Relaxed structures: R-3m Sb(0001) on Im-3m Mo(110)

3 cells of Sb(0001) on 7 of Mo(110), with [1-210] along [1-10]; the film is strained by +2.9% and −2.0% in the plane and −0.6% along its normal. The learned potential PET-MAD placed the film on the substrate, for up to three pairs of terminations. DFT then relaxed up to 6 Å on each side of the interface, with the rest of the substrate held and the rest of the film rigid, and the same atoms of each slab alone.

The interface (Mo42Sb24), relaxed in r2SCAN+rVV10:
66
Lattice="-3.6359 2.571 0 -8.1809 -7.713 0 0 0 40.32" pbc="T T F"
Mo -10 -6.425 7.152
Mo -7.273 -6.425 7.152
Mo -8.182 -3.854 7.152
Mo -5.455 -3.854 7.152
Mo -6.364 -1.283 7.152
Mo -3.637 -1.283 7.152
Mo -4.546 1.288 7.152
Mo -9.09 -5.142 9.273
Mo -6.363 -5.142 9.273
Mo -7.272 -2.571 9.273
Mo -4.545 -2.571 9.273
Mo -5.454 0 9.273
Mo -2.727 0 9.273
Mo 0 0 9.273
Mo -7.272 -6.428 11.499
Mo -8.181 -3.857 11.499
Mo -5.454 -3.857 11.499
Mo -6.363 -1.286 11.499
Mo -3.636 -1.286 11.499
Mo -4.545 1.285 11.499
Mo -1.818 1.285 11.499
Mo -9.087 -5.145 13.723
Mo -6.36 -5.145 13.728
Mo -7.271 -2.572 13.73
Mo -4.549 -2.576 13.73
Mo -5.457 -0.005 13.727
Mo -2.731 -0.005 13.722
Mo -3.636 2.568 13.722
Mo -7.263 -6.425 15.935
Mo -4.541 1.289 15.93
Mo -1.826 1.271 15.939
Mo -8.174 -3.869 15.962
Mo -5.456 -3.863 15.963
Mo -6.367 -1.281 15.951
Mo -3.642 -1.294 15.951
Mo -9.091 -5.175 18.118
Mo -6.337 -5.202 18.13
Mo -7.279 -2.581 18.142
Mo -4.591 -2.571 18.14
Mo -5.442 -0.001 18.097
Mo -2.732 -0.009 18.131
Mo -0.023 0.012 18.073
Sb -7.592 -4.313 20.447
Sb -6.811 -0.436 20.481
Sb -3.192 1.488 20.549
Sb -9.968 -4.173 22.109
Sb -5.886 -2.567 22.143
Sb -2.014 -0.826 22.122
Sb -8.767 -6.412 24.135
Sb -8.338 -2.215 24.158
Sb -4.529 -0.431 24.164
Sb -7.298 -4.424 25.716
Sb -3.359 -2.71 25.716
Sb -3.056 1.575 25.716
Sb -9.836 -4.154 27.961
Sb -5.896 -2.44 27.961
Sb -1.958 -0.726 27.961
Sb -8.703 -6.411 29.441
Sb -8.4 -2.126 29.441
Sb -4.461 -0.412 29.441
Sb -7.248 -4.352 31.765
Sb -3.309 -2.638 31.765
Sb -3.006 1.647 31.765
Sb -9.755 -4.04 33.256
Sb -5.816 -2.326 33.256
Sb -1.878 -0.612 33.256

The strained slab of R-3m Sb(0001) alone (Sb24), relaxed in r2SCAN+rVV10:
24
Lattice="-3.6359 2.571 0 -8.1809 -7.713 0 0 0 25.92" pbc="T T F"
Sb -7.358 -4.53 6.52
Sb -3.419 -2.816 6.522
Sb -3.116 1.469 6.52
Sb -9.871 -4.227 8.038
Sb -5.932 -2.513 8.038
Sb -1.992 -0.798 8.038
Sb -8.723 -6.455 10.332
Sb -8.42 -2.17 10.332
Sb -4.481 -0.456 10.332
Sb -7.293 -4.433 11.84
Sb -3.354 -2.719 11.84
Sb -3.051 1.566 11.84
Sb -9.831 -4.163 14.086
Sb -5.891 -2.449 14.086
Sb -1.953 -0.735 14.086
Sb -8.698 -6.419 15.566
Sb -8.395 -2.134 15.566
Sb -4.456 -0.42 15.566
Sb -7.243 -4.36 17.89
Sb -3.304 -2.646 17.89
Sb -3.001 1.639 17.89
Sb -9.75 -4.049 19.381
Sb -5.811 -2.335 19.381
Sb -1.873 -0.621 19.381
